Relaxed structures: amorphous As19Se59Te17S5

A learned potential made each cell by melting and quenching, and DFT then relaxed it at 0 K.

A cell of the glass, with its volume free (As18S5Se58Te17), relaxed in r2SCAN+rVV10:
98
Lattice="14.4888 0 0 0 14.4888 0 0 0 14.4888" pbc="T T T"
Se 12.624 7.896 0.188
Te 12.619 2.256 0.278
Te 4.701 3.898 0.574
Te 10.651 13.442 0.653
As 5.875 14.282 0.813
Te 8.704 2.284 0.852
Se 6.28 6.028 1.048
Se 10.757 10.977 1.127
Se 1.204 11.731 1.522
S 7.725 13.345 1.787
Se 3.081 1.194 1.887
Se 3.878 9.387 1.891
Se 1.402 7.405 2.122
Se 5.936 10.649 2.124
Se 7.582 9.007 2.32
Se 10.596 3.914 2.518
Se 13.848 12.466 2.734
Se 7.092 2.252 2.839
As 12.433 10.515 2.851
As 0.971 0.881 3.043
As 2.822 11.108 3.257
Se 0.462 3.224 3.472
Se 4.313 4.962 3.485
As 7.623 0.023 3.763
Se 11.331 2.05 3.772
Se 12.845 6.122 3.801
Se 9.133 5.209 3.861
Te 2.969 6.97 3.982
As 4.144 1.341 4.087
Te 10.575 7.363 4.097
Se 5.356 13.75 4.222
Se 9.326 11.661 4.303
S 11.502 11.618 4.642
Te 7.429 8.147 4.727
Se 1.297 9.92 4.681
Se 2.159 0.345 5.066
As 13.221 2.868 5.082
Se 13.408 0.441 5.383
As 13.896 7.271 5.643
Se 1.341 5.87 5.819
Se 8.388 10.312 5.961
Se 6.567 4.785 6.194
Se 4.621 9.949 6.305
Se 10.077 14.332 6.445
Se 9.734 3.454 6.619
Se 6.681 1.364 6.815
Te 2.332 10.76 7.033
Se 14.239 12.384 7.27
Se 12.886 6.042 7.478
As 5.62 11.837 7.682
As 13.3 0.122 7.81
As 7.634 3.343 7.8
Te 4.568 5.333 7.77
Se 10.616 1.682 7.885
Se 3.507 12.98 7.884
As 8.947 12.93 7.999
Se 10.014 7.144 8.077
Te 7.621 8.156 8.177
Se 14.458 3.372 8.509
Se 1.585 7.69 8.488
Se 0.775 1.147 8.737
Se 12.528 9.46 8.726
Te 7.026 0.048 9.044
Se 4.048 3.281 8.959
As 13.787 7.373 9.278
Se 14.001 11.204 9.301
Se 10.802 12.736 9.496
S 5.522 10.821 9.73
Te 5.923 6.71 9.905
As 7.732 10.747 10.13
Se 11.245 3.753 10.202
S 13.467 3.892 10.408
Se 1.91 9.048 10.439
Te 10.49 6.242 10.479
Se 3.957 5.199 11.372
Se 7.691 12.867 11.474
As 10.082 13.003 11.829
Te 10.189 9.159 11.907
Se 7.606 9.217 12.006
Te 2.06 13.543 12.002
Se 10.168 0.917 12.051
As 1.679 7.363 12.149
Se 4.573 13.613 12.229
As 12.584 0.955 12.442
Se 1.733 2.927 12.472
Te 5.536 3.207 12.549
Se 3.906 7.042 12.961
Se 13.487 9.652 13.283
Se 1.149 0.813 13.544
Se 7.133 1.05 13.585
Se 7.53 6.291 13.601
Se 1.224 9.164 13.732
Se 12.821 13.386 13.65
Se 9.819 5.683 13.96
S 5.226 12.486 14.047
Se 13.225 4.605 14.104
Te 1.346 4.491 14.4
As 10.235 8.028 14.377

A cell of the glass, with its volume free (As20S5Se60Te17), relaxed in r2SCAN+rVV10:
102
Lattice="14.6189 0 0 0 14.6189 0 0 0 14.6189" pbc="T T T"
Te 14.235 12.112 0.018
Se 12.024 7.5 0.057
As 9.832 5.617 0.248
Se 14.056 8.869 0.246
Te 11.424 11.479 0.276
Se 1.027 5.894 0.79
Se 6.435 3.068 0.87
S 7.76 6.36 0.874
Se 5.638 11.208 0.907
Se 3.098 8.705 0.975
Te 10.377 1.23 1.094
S 2.353 4.136 1.093
Se 14.403 1.608 1.218
Se 4.426 0.006 1.744
As 3.659 12.392 1.833
Se 10.504 4.09 1.889
As 7.201 4.813 2.434
Se 8.327 0.889 2.526
Se 12.078 7.812 2.475
As 9.789 8.546 2.516
Se 5.104 5.995 2.764
S 12.709 13.349 3.009
As 0.293 12.845 3.259
As 3.99 3.958 3.541
Se 10.16 10.746 3.479
Te 2.969 0.655 3.776
Se 0.291 10.484 3.882
Se 0.122 4.657 4.071
Te 5.089 9.366 4.142
Se 8.866 7.083 4.298
S 12.641 1.965 4.392
Se 9.015 0.06 4.646
Te 10.601 5.292 4.695
Se 7.519 12.849 4.678
Se 2.278 5.214 4.816
Se 4.178 11.568 5.012
As 12.544 14.364 5.059
As 14.584 2.617 5.344
Se 5.543 3.627 5.323
As 8.621 10.753 5.309
Se 12.468 8.415 5.362
As 13.057 10.724 5.396
Se 0.221 13.785 5.546
Te 4.912 1.093 5.753
Se 4.536 7.833 6.178
Se 9.098 2.977 6.867
Te 5.558 12.531 6.993
Se 10.132 11.431 7.053
Se 11.065 5.848 7.243
Se 0.891 7.274 7.21
Te 10.595 8.816 7.314
Te 2.726 9.103 7.373
Se 13.787 3.298 7.556
Se 14.332 10.799 7.575
Se 7.353 6.243 7.685
Te 7.24 1.517 7.968
Se 2.147 5.51 8.146
Se 14.196 1.138 8.36
As 9.172 4.828 8.475
Te 10.841 14.613 8.467
Se 1.927 0.852 8.572
As 5.511 4.978 8.711
Se 6.39 9.383 8.798
Se 3.874 12.064 8.929
Te 12.886 9.747 9.375
Se 13.464 7.146 9.696
Se 10.593 2.243 9.823
Se 7.421 12.486 9.882
Se 9.771 8.633 10.095
Te 6.977 3.294 10.159
As 2.361 6.501 10.32
As 5.569 11.036 10.353
Se 11.242 13.13 10.418
As 7.454 8.031 10.468
Se 4.784 6.334 10.633
Se 13.689 13.226 10.658
As 6.292 14.474 10.723
Se 2.361 0.991 10.869
As 3.453 3.142 10.893
Se 11.791 6.289 11.205
Se 14.29 11.076 11.316
Se 13.604 3.006 11.688
Se 1.72 4.625 11.715
Se 11.618 1.73 11.84
Se 8.037 0.599 12.197
Te 10.697 10.227 12.337
Se 7.202 5.2 12.408
Se 7.031 9.391 12.502
Se 4.988 13.496 12.515
Se 12.992 5.029 12.787
Se 4.539 2.428 12.926
Se 0.588 8.391 12.876
Se 9.181 4.121 13.001
Se 9.021 8.772 13.601
Te 14.013 0.098 13.788
As 5.31 4.47 13.934
As 2.423 7.127 13.884
Te 7.259 13.307 13.851
As 3.96 10.285 14.003
Se 10.309 13.67 14.177
S 2.661 12.152 14.368
Se 1.731 2.37 14.615

A cell of the glass, with its volume free (As18S5Se58Te17), relaxed in r2SCAN+rVV10:
98
Lattice="14.4257 0 0 0 14.4257 0 0 0 14.4257" pbc="T T T"
Se 14.089 6.591 0.395
Te 2.9 9.127 0.364
Se 9.848 14.409 0.369
Se 6.977 3.805 0.671
Se 6.529 1.439 0.942
As 10.859 6.044 0.919
Se 10.49 3.615 1.126
Te 13.426 14.08 1.243
Se 4.99 4.76 1.386
Se 1.973 11.321 1.385
Se 8.708 7.016 1.497
Se 9.376 12.44 1.641
Se 6.344 10.594 1.732
Se 1.254 5.551 1.75
Se 11.965 8.55 2.148
Te 12.6 11.1 2.398
Se 5.579 12.732 2.448
Se 0.365 3.449 2.559
As 9.605 9.006 2.555
Te 3.457 7.989 2.736
Se 0.572 10.593 3.123
Se 5.868 9.02 3.33
Se 3.511 1.294 3.37
As 1.946 13.8 3.481
Se 14.194 0.446 3.586
Se 5.054 4.222 3.689
Se 9.219 13.111 3.877
Se 8.776 4.075 4.14
As 6.875 12.786 4.511
Se 12.036 4.052 4.604
Se 1.176 3.631 4.765
Te 6.862 5.7 4.761
Se 6.802 0.734 4.856
Se 9.459 8.791 4.978
Se 4.576 1.117 5.46
Se 12.063 11.977 5.477
Te 11.891 7.921 5.653
S 1.829 13.344 5.722
Te 3.673 6.873 5.902
As 10.137 4.293 6.12
Se 13.323 10.091 6.081
As 3.809 12.326 6.246
As 13.761 4.151 6.292
Se 2.653 10.209 6.507
Se 0.111 7.27 6.716
As 4.753 4.644 6.901
Se 6.318 9.563 6.913
Se 9.664 2.092 6.999
Te 8.904 12.191 7.07
Se 13.527 1.864 7.263
Se 11.356 12.958 7.53
Se 2.326 4.015 7.607
As 4.16 8.734 7.717
Se 11.168 8.118 8.184
Te 2.397 1.554 8.347
Se 6.014 2.292 8.399
Te 8.909 7.043 8.533
Se 3.993 13.285 8.536
S 5.574 5.764 8.674
Te 14.38 13.016 8.73
Se 7.742 13.705 8.732
Se 7.517 9.14 8.915
As 7.191 4.2 9.221
S 11.397 4.305 9.181
Te 14.064 6.68 9.155
As 9.903 2.64 9.366
As 13.23 2.792 9.489
Te 0.908 10.605 9.683
As 4.979 11.475 9.779
Se 2.046 6.104 9.919
As 4.145 2.711 10.077
Se 11.633 1.11 10.223
Se 10.775 10.985 10.199
Te 0.832 0.615 10.591
Se 7.085 12.427 10.59
Se 5.054 0.973 11.433
Se 6.726 4.051 11.603
As 9.659 9.427 11.65
Te 5.42 7.881 11.672
S 4.027 11.311 11.825
As 1.819 7.424 11.922
As 10.33 12.635 11.924
Se 2.027 2.853 12.003
Se 7.362 6.284 12.09
Se 11.651 8.123 12.065
Se 1.006 11.11 12.176
Se 0.232 5.79 12.686
Te 10.694 5.88 12.715
Se 12.61 13.068 12.772
Se 3.762 6.497 13.074
Se 13.313 10.857 13.113
As 3.736 1.833 13.297
S 9.649 10.992 13.32
Te 11.583 2.546 13.499
Se 4.587 12.704 13.484
Se 7.809 0.485 13.691
Se 2.748 14.082 13.916
Se 13.887 1.79 14.186

A cell of the glass, with its volume free (As20S5Se60Te17), relaxed in r2SCAN+rVV10:
102
Lattice="14.6236 0 0 0 14.6236 0 0 0 14.6236" pbc="T T T"
Se 3.818 2.726 0.228
Te 4.082 10.992 0.166
Se 8.856 11.953 0.169
Se 11.947 4.845 0.374
Se 2.168 12.599 0.643
Te 6.596 0.125 1.021
Te 1.122 9.083 1.246
As 13.909 0.463 1.357
Se 13.41 8.206 1.35
As 9.913 13.625 1.604
Se 0.746 2.358 1.711
As 10.192 5.763 1.71
Se 6.644 6.533 1.978
As 5.033 1.915 2.192
Se 9.101 3.631 2.222
Se 11.896 1.447 2.282
Se 11.595 12.003 2.263
Se 2.4 7.117 2.429
Se 6.592 8.825 2.635
Te 9.024 9.563 2.781
Se 3.495 0.338 3.143
Se 0.15 13.672 3.132
Te 13.896 6.346 3.232
Se 5.735 12.003 3.508
Se 11.427 6.195 3.792
As 1.623 1.712 3.863
Se 5.99 5.347 3.866
Te 8.156 12.628 3.947
S 12.82 2.385 4.121
S 3.285 8.306 4.051
Se 2.904 3.749 4.225
As 12.618 13.156 4.162
Se 7.904 0.618 4.306
Te 8.145 4.03 4.513
Se 13.089 10.94 4.94
Se 9.702 8.701 5.09
Se 2.675 12.279 5.268
Se 1.439 8.613 5.368
Se 11.263 2.603 5.615
Te 1.215 5.05 5.682
As 5.038 12.112 5.818
Se 4.866 9.779 6.359
As 8.344 10.208 6.4
Se 10.989 0.479 6.667
Te 7.562 0.911 6.818
As 2.329 10.405 6.768
Se 14.578 14.073 6.757
Se 5.124 1.6 7.049
Te 5.335 4.163 6.977
Se 0.007 3.297 7.055
Se 10.074 5.607 7.077
Te 14.183 11.411 7.241
S 9.878 11.711 7.23
As 7.857 6.503 7.468
Se 14.003 8.586 7.71
Se 12.834 0.269 8.104
As 11.652 8.564 8.069
Se 4.477 6.986 8.332
Se 8.291 8.723 8.391
Se 1.681 2.398 8.481
Se 11.377 6.298 8.895
Se 3.334 12.719 9.211
Se 9.191 11.644 9.332
Se 6.919 12.367 9.268
Te 5.244 9.27 9.505
As 5.331 5.069 9.59
Se 7.655 5.811 9.786
Se 7.101 0.016 9.938
Te 9.068 3.135 9.903
Se 2.234 4.091 10.027
Se 2.716 9.42 10.103
Se 11.681 9.627 10.28
Te 3.586 0.392 10.384
Se 10.643 1.082 10.531
Se 13.33 3.959 10.657
Se 0.096 11.319 10.832
As 2.474 11.61 11.199
As 9.867 8.412 11.357
As 0.707 3.23 11.737
Se 4.145 6.444 11.877
Se 8.315 10.129 12.014
Te 6.171 8.422 12.08
Te 12.007 2.396 12.216
Se 7.615 14.582 12.174
S 6.199 3.371 12.263
Se 2.131 14.528 12.35
As 8.482 3.137 12.495
Se 0.102 6.92 12.75
As 13.968 12.73 12.651
Se 5.329 11.982 12.765
As 11.084 5.739 12.925
As 10.195 12.77 12.926
Se 8.698 5.47 13.162
Se 12.122 11.272 13.208
Te 5.049 14.548 13.269
Se 1.773 8.349 13.353
Se 10.926 8.068 13.524
Se 0.884 4.816 13.559
Se 4.826 6.192 14.118
Se 10.932 0.057 14.19
As 5.834 4.008 14.398
S 0.22 11.771 14.568

A cell of the glass, with its volume free (As18S5Se58Te17), relaxed in r2SCAN+rVV10:
98
Lattice="14.3704 0 0 0 14.3704 0 0 0 14.3704" pbc="T T T"
Te 2.218 10.664 0.119
Se 8.018 5.011 0.225
Se 5.439 7.496 0.37
Te 2.231 7.865 0.396
Se 13.269 13.476 0.524
Se 13.443 2.246 0.644
Se 12.75 11.215 0.78
Se 6.674 3.168 0.98
As 8.788 2.035 1.249
Te 1.579 2.342 1.238
Te 5.995 11.168 1.225
Se 8.138 14.03 1.446
Se 4.528 0.756 1.745
Se 7.284 6.685 1.65
As 11.212 5.905 2.384
Se 11.599 8.364 2.525
Se 12.118 2.506 2.654
Se 13.581 5.804 2.979
As 9.015 10.622 3.029
Se 2.731 5.631 3.115
Se 6.783 9.766 3.236
Se 0.832 11.814 3.334
Te 6.44 14.067 3.361
Se 0.779 14.199 3.401
Se 1.189 8.766 3.576
Te 10.669 13.932 3.933
As 13.792 3.651 3.973
As 3.231 7.711 4.327
Se 10.292 9.052 4.383
Se 13.16 11.153 4.364
As 2.9 0.286 4.523
Se 8.784 3.372 4.644
Se 5.546 3.863 4.605
Se 3.225 4.018 4.738
Se 8.784 12.332 4.763
Te 3.982 12.229 4.95
Se 7.698 6.721 5.177
Se 11.243 6.007 5.568
S 5.907 5.684 5.923
Se 12.49 4.053 6.004
Te 0.368 8.877 6.067
As 8.41 1.523 6.211
Se 11.753 14.292 6.161
As 9.122 5.074 6.304
Se 2.321 7.203 6.506
Te 13.71 12.563 6.52
S 2.22 0.784 6.604
Te 7.054 9.776 6.788
Se 2.87 11.778 7.197
Se 6.541 2.169 7.621
As 3.801 13.981 7.753
Se 6.393 11.948 7.904
Se 9.926 2.206 7.959
Se 8.561 12.813 8.319
Se 13.586 2.075 8.367
Te 12.287 10.691 8.354
Se 8.668 8.962 8.64
Se 1.078 3.339 8.939
Te 13.621 6.85 8.904
Se 11.864 4.939 9.027
Se 0.222 9.715 8.996
Se 14.052 14.21 9.1
Se 4.501 4.372 9.189
As 6.723 5.36 9.23
Se 3.185 8.704 9.366
As 8.078 1.816 9.518
Se 2.997 0.099 9.975
Te 11.661 13.377 9.957
Te 8.94 11.038 10.198
Se 10.414 6.129 10.471
As 5.115 1.035 10.612
Te 11.857 8.236 10.633
Se 2.378 6.979 10.733
Se 7.848 3.843 10.795
S 6.072 6.865 10.79
Se 3.638 10.469 10.906
Se 11.175 1.382 10.96
As 4.274 5.54 11.308
Se 6.329 13.407 11.362
Te 1.457 3.567 11.592
S 0.435 12.169 11.667
Se 13.591 4.814 11.902
Se 9.279 8.607 11.913
As 1.512 10.189 12.02
Se 4.222 1.894 12.671
As 11.521 11.102 13.077
Se 4.853 12.719 13.078
As 10.907 0.69 13.247
Se 9.8 12.862 13.192
S 8.993 1.873 13.367
Te 1.035 13.733 13.386
Se 6.276 9.395 13.72
As 5.698 0.483 14
Se 10.153 9.343 13.965
Se 14.089 7.744 14.173
Se 2.276 4.41 14.283
As 13.78 5.336 14.279
Se 11.351 5.586 14.348

A cell of the glass, with its volume free (As20S5Se60Te17), relaxed in r2SCAN+rVV10:
102
Lattice="14.6407 0 0 0 14.6407 0 0 0 14.6407" pbc="T T T"
As 9.78 10.437 0.082
Se 8.526 1.47 0.567
Se 0.278 7.164 0.832
Se 10.912 12.465 0.754
Se 2.593 14.617 0.967
Se 3.299 2.17 1.473
Se 10.805 4.248 1.607
Se 4.772 7.563 1.622
Se 4.343 11.359 1.588
Te 13.649 1.627 1.688
Se 11.909 6.357 1.722
Te 2.731 9.388 1.772
Se 7.283 12.662 1.834
As 6.569 10.358 2.024
Se 5.93 3.716 2.086
S 7.229 5.505 2.227
Se 9.377 9.541 2.402
Se 0 3.801 2.561
Se 1.378 11.6 2.692
Se 13.76 10.936 3.078
As 8.963 4.39 3.158
As 1.942 2.635 3.437
Se 10.932 10.897 3.501
Te 12.651 0.242 3.826
Se 10.077 0.516 3.789
Se 6.799 0.919 3.988
Se 3.349 4.522 4.055
Se 2.464 8.191 4.065
S 5.954 10.341 4.258
Se 6.694 13.232 4.3
Se 9.813 6.242 4.426
Te 3.253 13.149 4.852
S 13.884 9.872 5.077
As 4.68 1.515 5.214
Se 0.926 14.179 5.29
As 7.708 9.466 5.369
Se 6.436 7.426 5.528
As 1.47 9.956 5.451
Te 9.65 12.418 5.5
Te 12.722 3.892 5.644
Te 9.374 2.009 5.785
Te 1.706 5.201 5.911
Se 8.165 5.902 6.059
Se 5.589 3.276 6.615
Se 4.428 14.398 6.769
Se 11.746 7.691 6.946
Se 11.615 2.057 7.007
Se 1.485 2.93 7.052
Se 11.122 11.01 7.088
Se 7.215 10.978 7.261
Se 12.93 5.687 7.44
Se 1.059 8.484 7.379
Te 14.615 13.004 7.354
As 3.392 7.819 7.506
Se 9.188 13.935 7.734
As 6.939 1.887 8.028
Te 9.628 7.599 8.42
Se 3.964 10.012 8.359
Se 8.35 3.696 8.703
As 6.245 9.366 8.705
Se 14.369 0.297 8.942
As 9.881 11.915 8.937
Te 5.548 5.385 9.204
As 2.112 3.153 9.375
Se 3.272 6.542 9.568
Se 1.902 0.797 9.762
Se 5.386 1.815 10.039
As 10.078 2.456 10.048
Se 14.465 3.832 10.073
Se 13.467 9.906 10.2
Se 11.67 12.995 10.177
Se 10.334 9.074 10.36
Se 3.959 12.83 10.381
Se 7.004 6.977 10.522
Te 1.249 10.345 10.749
Te 6.164 14.17 10.711
Te 12.669 7.474 10.826
Se 6.906 10.564 10.774
Se 11.008 4.267 11.116
S 8.652 1.71 11.723
Te 0.584 6.313 11.738
Se 13.95 2.473 11.984
Te 4.726 11.004 11.985
S 11.552 12.065 12.167
As 7.293 5.641 12.538
Se 0.112 13.757 12.95
As 2.169 0.361 13.218
Se 4.951 5.56 13.18
Se 11.865 7.645 13.267
Te 0.872 11.344 13.323
As 10.173 13.471 13.306
As 9.978 2.465 13.401
Se 5.853 14.425 13.359
Se 11.672 0.727 13.531
Se 5.14 1.954 13.491
Se 1.076 2.562 13.511
Se 1.345 8.07 13.513
Se 7.673 7.621 13.885
As 5.243 7.856 13.952
Se 7.672 11.356 14.098
As 13.193 5.929 14.327
As 6.999 3.179 14.617
